Relaxed structures from a DFT study of gaseous i-C3F7CN; name: heptafluoroisobutyronitrile

They can include metastable forms and fragments. An ion may have rearranged or come apart. Learned potentials proposed many of the starting structures.

The neutral form of the molecule with SMILES FC(F)(F)C(F)(C#N)C(F)(F)F (4 C, 7 F and 1 N atoms, singlet), relaxed in ωB97X-D3(BJ):
12
pbc="F F F"
F -1.027 -1.005 1.679
C -1.067 0.06 0.885
F -2.327 0.256 0.5
F -0.652 1.128 1.564
C -0.185 -0.165 -0.38
F -0.662 -1.275 -1.012
C -0.299 1.008 -1.267
N -0.384 1.923 -1.951
C 1.319 -0.425 -0.064
F 1.965 -0.64 -1.209
F 1.458 -1.495 0.71
F 1.861 0.629 0.545

The cation of the molecule with SMILES FC(F)(F)C(F)(C#N)C(F)(F)F (4 C, 7 F and 1 N atoms, charge +1, doublet), relaxed in ωB97X-D3(BJ):
12
pbc="F F F"
F -0.93 -0.817 1.826
C -1.24 0.201 1.141
F -2.372 0.192 0.573
F -0.78 1.318 1.513
C -0.014 -0.256 -0.696
F -0.658 -1.312 -1.091
C -0.291 0.967 -1.354
N -0.542 2.007 -1.792
C 1.415 -0.525 -0.137
F 2.222 -0.664 -1.173
F 1.405 -1.626 0.59
F 1.785 0.514 0.6

The anion of the molecule with SMILES FC(F)(F)C(F)(C#N)C(F)(F)F (4 C, 7 F and 1 N atoms, charge -1, doublet), relaxed in ωB97X-D3(BJ):
12
pbc="F F F"
F 2.035 1.126 -0.49
C 1.288 0.012 -0.456
F 1.948 -0.911 0.257
F 1.288 -0.463 -1.747
C -0.093 0.282 0.043
F 0.403 0.839 1.898
C -0.733 1.417 -0.493
N -1.258 2.345 -0.944
C -0.979 -0.863 0.412
F -2.131 -0.437 0.955
F -1.344 -1.606 -0.687
F -0.423 -1.741 1.254

The neutral form of the molecule with SMILES N#C[C](C(F)(F)F)C(F)(F)F (4 C, 6 F and 1 N atoms, doublet), relaxed in ωB97X-D3(BJ):
11
pbc="F F F"
N -1.518 2.252 0.934
C -0.901 1.345 0.553
C -0.169 0.261 0.099
C -0.878 -0.925 -0.517
F -1.051 -1.893 0.393
F -0.165 -1.431 -1.528
F -2.079 -0.57 -0.978
C 1.337 0.245 0.233
F 1.919 0.525 -0.941
F 1.744 1.15 1.124
F 1.761 -0.96 0.628

The cation of the molecule with SMILES N#C[C](C(F)(F)F)C(F)(F)F (4 C, 6 F and 1 N atoms, charge +1, singlet), relaxed in ωB97X-D3(BJ):
11
pbc="F F F"
N -2.251 1.674 0.512
C -1.331 0.992 0.299
C -0.246 0.186 0.053
C -0.419 -1.096 -0.818
F -0.612 -2.021 0.118
F 0.666 -1.329 -1.511
F -1.468 -0.983 -1.595
C 1.145 0.557 0.652
F 1.712 1.197 -0.366
F 1 1.35 1.686
F 1.805 -0.527 0.971

The anion of the molecule with SMILES N#C[C](C(F)(F)F)C(F)(F)F (4 C, 6 F and 1 N atoms, charge -1, singlet), relaxed in ωB97X-D3(BJ):
11
pbc="F F F"
N -1.518 2.272 0.93
C -0.905 1.359 0.553
C -0.17 0.261 0.098
C -0.858 -0.89 -0.478
F -1.068 -1.958 0.378
F -0.187 -1.459 -1.524
F -2.099 -0.583 -0.932
C 1.284 0.253 0.215
F 1.985 0.562 -0.937
F 1.738 1.147 1.127
F 1.798 -0.964 0.571

The neutral form of the molecule with SMILES N#CC(F)([C](F)F)C(F)(F)F (4 C, 6 F and 1 N atoms, doublet), relaxed in ωB97X-D3(BJ):
11
pbc="F F F"
N 1.225 -2.347 0.722
C 0.625 -1.386 0.552
C -0.146 -0.148 0.327
F -0.707 0.26 1.518
C -1.22 -0.416 -0.706
F -1.938 -1.5 -0.483
F -1.977 0.614 -1.018
C 0.819 0.984 -0.13
F 1.787 1.135 0.771
F 1.365 0.668 -1.305
F 0.166 2.136 -0.249

The cation of the molecule with SMILES N#CC(F)([C](F)F)C(F)(F)F (4 C, 6 F and 1 N atoms, charge +1, singlet), relaxed in ωB97X-D3(BJ):
11
pbc="F F F"
N 0.971 -2.432 0.879
C 0.502 -1.397 0.727
C -0.126 -0.092 0.488
F -0.606 0.474 1.604
C -1.311 -0.302 -0.46
F -1.184 -0.873 -1.553
F -2.439 0.113 -0.169
C 0.87 0.925 -0.233
F 1.805 1.255 0.615
F 1.371 0.343 -1.309
F 0.147 1.985 -0.589

The anion of the molecule with SMILES N#CC(F)([C](F)F)C(F)(F)F (4 C, 6 F and 1 N atoms, charge -1, singlet), relaxed in ωB97X-D3(BJ):
11
pbc="F F F"
N 0.878 -2.146 1.523
C 0.422 -1.27 0.932
C -0.034 -0.284 -0.003
F -0.923 0.432 1.94
C -0.898 -0.63 -0.944
F -1.494 -1.807 -1.031
F -1.344 0.177 -1.895
C 0.654 1.061 -0.073
F 1.515 1.25 0.921
F 1.403 1.12 -1.227
F -0.178 2.099 -0.142
